Relaxed surfaces of Ti2CN (P4/mmm)

Miller indices refer to the conventional cell with roughly a = 3.0 Å, c = 4.3 Å. A slab's termination, or an adsorbate's site, needn't be the most stable one. Unless it was free, the lattice is the bulk crystal's, which may come from another functional.

A (110) slab (4 C, 4 N and 8 Ti atoms), relaxed in RPBE:
16
Lattice="4.313 0 0 0 4.3139 0 0 0 21.1708" pbc="T T F"
C 2.156 0 7.28
N 0 2.157 7.369
Ti 2.156 2.157 7.442
Ti 0 0 7.476
N 0 0 9.474
Ti 2.156 0 9.536
Ti 0 2.157 9.544
C 2.156 2.157 9.48
Ti 0 0 11.627
Ti 2.156 2.157 11.634
C 2.156 0 11.691
N 0 2.157 11.697
Ti 2.156 0 13.729
Ti 0 2.157 13.695
N 0 0 13.802
C 2.156 2.157 13.891

A (110) slab with CO added as an adsorbate (9 C, 8 N, 1 O and 16 Ti atoms), relaxed in RPBE with the first 16 atoms held:
34
Lattice="4.313 4.3139 0 -4.313 4.3139 0 0 0 21.1708" pbc="T T F"
C -2.156 4.314 6.03
C 2.156 4.314 6.03
N 0 2.157 6.119
N 0 6.471 6.119
Ti 0 0 6.226
Ti -2.156 2.157 6.192
Ti 2.156 2.157 6.192
Ti 0 4.314 6.226
N 0 0 8.224
C -2.156 2.157 8.23
C 2.156 2.157 8.23
N 0 4.314 8.224
Ti 0 2.157 8.294
Ti -2.156 4.314 8.286
Ti 2.156 4.314 8.286
Ti 0 6.471 8.294
Ti -2.157 2.157 10.33
Ti 0 0 10.38
N -0.004 2.157 10.44
Ti 2.156 2.157 10.361
C -2.157 4.307 10.441
Ti 0 4.314 10.38
C 2.156 4.32 10.441
N 0.004 6.471 10.44
Ti 0.079 2.157 12.431
Ti -0.079 6.471 12.431
Ti 2.156 4.242 12.47
Ti -2.157 4.386 12.47
N 0 0 12.574
C 2.156 2.157 12.632
N 0 4.314 12.574
C 2.156 6.47 13.072
C 2.154 6.471 14.397
O 2.151 6.47 15.586

A (110) slab with CO added as an adsorbate (9 C, 8 N, 1 O and 16 Ti atoms), relaxed in RPBE with the first 16 atoms held:
34
Lattice="4.313 4.3139 0 -4.313 4.3139 0 0 0 21.1708" pbc="T T F"
C -2.156 4.314 6.03
C 2.156 4.314 6.03
N 0 2.157 6.119
N 0 6.471 6.119
Ti 0 0 6.226
Ti -2.156 2.157 6.192
Ti 2.156 2.157 6.192
Ti 0 4.314 6.226
N 0 0 8.224
C -2.156 2.157 8.23
C 2.156 2.157 8.23
N 0 4.314 8.224
Ti 0 2.157 8.294
Ti -2.156 4.314 8.286
Ti 2.156 4.314 8.286
Ti 0 6.471 8.294
Ti -2.157 2.172 10.395
N 0 2.157 10.45
Ti -4.298 4.314 10.387
C -2.157 4.314 10.423
Ti -0.015 4.314 10.388
C 2.156 4.314 10.433
Ti -2.157 6.456 10.395
N 0 6.471 10.45
Ti 0 2.157 12.444
Ti -0.001 6.472 12.444
Ti -2.157 4.315 12.544
N 0.014 4.315 12.548
Ti 2.156 4.314 12.468
N 4.298 4.315 12.547
C 2.156 2.171 12.635
C 2.156 6.458 12.636
C -2.143 4.296 14.792
O -2.126 4.277 15.94

A (110) slab (8 C, 8 N and 16 Ti atoms), relaxed in RPBE with the first 16 atoms held:
32
Lattice="4.313 4.3139 0 -4.313 4.3139 0 0 0 21.1708" pbc="T T F"
C -2.156 4.314 6.03
C 2.156 4.314 6.03
N 0 2.157 6.119
N 0 6.471 6.119
Ti 0 0 6.226
Ti -2.156 2.157 6.192
Ti 2.156 2.157 6.192
Ti 0 4.314 6.226
N 0 0 8.224
C -2.156 2.157 8.23
C 2.156 2.157 8.23
N 0 4.314 8.224
Ti 0 2.157 8.294
Ti -2.156 4.314 8.286
Ti 2.156 4.314 8.286
Ti 0 6.471 8.294
Ti 0 0 10.38
Ti -2.157 2.157 10.387
N 0 2.157 10.448
Ti 2.156 2.157 10.387
C -2.157 4.314 10.442
Ti 0 4.314 10.38
C 2.156 4.314 10.442
N 0 6.471 10.448
Ti 0 2.157 12.447
Ti 0 6.471 12.447
Ti -2.157 4.314 12.479
Ti 2.156 4.313 12.479
N 0 0 12.553
C 2.156 2.157 12.641
N 0 4.314 12.553
C 2.156 6.47 12.641
